Relaxed surfaces of Te24Er8Bi5Pb3 (Cm)

Miller indices refer to the conventional cell with roughly a = 15.0 Å, b = 8.7 Å, c = 21.1 Å, beta = 96.8°. A slab's termination, or an adsorbate's site, needn't be the most stable one. Unless it was free, the lattice is the bulk crystal's, which may come from another functional.

A (001) slab (5 Bi, 8 Er, 3 Pb and 24 Te atoms), relaxed in RPBE with the first 24 atoms held:
40
Lattice="8.64 0 0 -4.32 7.4966 0 0 0 33.1838" pbc="T T F"
Te 4.32 2.519 11.213
Te 0 2.556 11.168
Te -2.132 6.244 11.169
Te 2.132 6.244 11.169
Pb 0 0.022 13.331
Bi 4.32 0.051 13.425
Bi 2.182 3.746 13.424
Bi 6.458 3.746 13.424
Te 0 5.017 15.137
Te 2.184 1.283 15.163
Te 6.456 1.283 15.163
Te 4.32 4.99 15.16
Te 0 2.484 17.961
Te 4.32 2.485 17.97
Te -2.159 6.281 17.98
Te 2.159 6.281 17.98
Bi 0 0.043 19.676
Bi 4.32 0.048 19.682
Pb 2.16 3.74 19.786
Pb 6.48 3.74 19.786
Te 2.158 1.205 21.994
Te 6.482 1.205 21.994
Te 0 5.021 22.03
Te 4.32 5.025 22.031
Te 0 0.016 7.535
Te 4.32 0.037 7.537
Te 2.178 3.751 7.539
Te 6.463 3.751 7.539
Er 2.15 1.258 9.207
Er 6.49 1.258 9.207
Er 0 5.015 9.174
Er 4.32 5.027 9.204
Er 0 2.502 23.945
Er 4.32 2.501 23.941
Er -2.16 6.232 23.981
Er 2.16 6.232 23.981
Te 0 0.013 25.647
Te 4.32 0.014 25.647
Te 2.161 3.721 25.646
Te 6.479 3.721 25.646

A (001) slab with CO added as an adsorbate (5 Bi, 1 C, 8 Er, 1 O, 3 Pb and 24 Te atoms), relaxed in RPBE with the first 32 atoms held:
42
Lattice="8.64 0 0 -4.32 7.4966 0 0 0 33.1838" pbc="T T F"
Te 0 0.013 6.287
Te 4.32 0.014 6.287
Te 2.161 3.721 6.288
Te 6.479 3.721 6.288
Er 0 2.502 7.988
Er 4.32 2.501 7.992
Er -2.16 6.232 7.952
Er 2.16 6.232 7.952
Te 2.158 1.205 9.94
Te 6.482 1.205 9.94
Te 0 5.021 9.903
Te 4.32 5.025 9.903
Pb 2.16 3.74 12.148
Pb 6.48 3.74 12.148
Bi 0 0.043 12.257
Bi 4.32 0.048 12.251
Te 0 2.484 13.973
Te 4.32 2.485 13.964
Te -2.159 6.281 13.954
Te 2.159 6.281 13.954
Te 2.184 1.283 16.771
Te 6.456 1.283 16.771
Te 0 5.017 16.797
Te 4.32 4.99 16.774
Bi 4.32 0.051 18.509
Bi 2.182 3.746 18.51
Bi 6.458 3.746 18.51
Pb 0 0.022 18.602
Te 4.32 2.519 20.721
Te 0 2.556 20.765
Te -2.132 6.244 20.765
Te 2.132 6.244 20.765
Er 2.15 1.258 22.722
Er 6.49 1.258 22.722
Er 4.32 5.028 22.723
Er -0.001 5.016 22.751
Te 0 0.017 24.393
Te 4.32 0.036 24.391
Te 2.176 3.752 24.389
Te 6.463 3.752 24.39
C 3.472 1.998 28.72
O 4.433 2.609 28.679

A (001) slab with CO2H added as an adsorbate (5 Bi, 1 C, 8 Er, 1 H, 2 O, 3 Pb and 24 Te atoms), relaxed in RPBE with the first 32 atoms held:
44
Lattice="8.64 0 0 -4.32 7.4966 0 0 0 33.1838" pbc="T T F"
Te 0 0.016 6.285
Te 4.32 0.037 6.287
Te 2.178 3.751 6.289
Te 6.463 3.751 6.289
Er 0 5.015 7.924
Er 2.15 1.258 7.957
Er 6.49 1.258 7.957
Er 4.32 5.027 7.954
Te 0 2.556 9.918
Te -2.132 6.244 9.919
Te 2.132 6.244 9.919
Te 4.32 2.519 9.963
Pb 0 0.022 12.081
Bi 4.32 0.051 12.175
Bi 2.182 3.746 12.174
Bi 6.458 3.746 12.174
Te 2.184 1.283 13.913
Te 6.456 1.283 13.913
Te 0 5.017 13.887
Te 4.32 4.99 13.91
Te 0 2.484 16.711
Te 4.32 2.485 16.72
Te -2.159 6.281 16.73
Te 2.159 6.281 16.73
Bi 0 0.043 18.426
Bi 4.32 0.048 18.432
Pb 2.16 3.74 18.536
Pb 6.48 3.74 18.536
Te 2.158 1.205 20.744
Te 6.482 1.205 20.744
Te 0 5.021 20.78
Te 4.32 5.025 20.781
Er 4.327 2.597 22.615
Er -0.009 2.488 22.685
Er -2.247 6.18 22.682
Er 2.259 6.177 22.693
Te 4.319 0.02 24.288
Te 0.001 0.001 24.394
Te 2.173 3.707 24.394
Te 6.467 3.718 24.375
H 3.214 1.86 26.195
C 4.111 0.193 26.575
O 3.478 1.296 26.962
O 0.229 6.83 27.274

A (001) slab with CO2H added as an adsorbate (5 Bi, 1 C, 8 Er, 1 H, 2 O, 3 Pb and 24 Te atoms), relaxed in RPBE with the first 32 atoms held:
44
Lattice="8.64 0 0 -4.32 7.4966 0 0 0 33.1838" pbc="T T F"
Te 0 0.013 6.287
Te 4.32 0.014 6.287
Te 2.161 3.721 6.288
Te 6.479 3.721 6.288
Er 0 2.502 7.988
Er 4.32 2.501 7.992
Er -2.16 6.232 7.952
Er 2.16 6.232 7.952
Te 2.158 1.205 9.94
Te 6.482 1.205 9.94
Te 0 5.021 9.903
Te 4.32 5.025 9.903
Pb 2.16 3.74 12.148
Pb 6.48 3.74 12.148
Bi 0 0.043 12.257
Bi 4.32 0.048 12.251
Te 0 2.484 13.973
Te 4.32 2.485 13.964
Te -2.159 6.281 13.954
Te 2.159 6.281 13.954
Te 2.184 1.283 16.771
Te 6.456 1.283 16.771
Te 0 5.017 16.797
Te 4.32 4.99 16.774
Bi 4.32 0.051 18.509
Bi 2.182 3.746 18.51
Bi 6.458 3.746 18.51
Pb 0 0.022 18.602
Te 4.32 2.519 20.721
Te 0 2.556 20.765
Te -2.132 6.244 20.765
Te 2.132 6.244 20.765
Er 6.581 1.299 22.645
Er 2.06 1.309 22.666
Er 0.002 4.893 22.714
Er 4.304 5.027 22.708
Te 4.327 0.031 24.282
Te -0.003 0.02 24.376
Te 2.171 3.739 24.39
Te 6.454 3.731 24.396
H 5.33 1.952 26.17
C 4.342 0.341 26.566
O 4.973 1.447 26.942
O -0.511 7.036 27.266
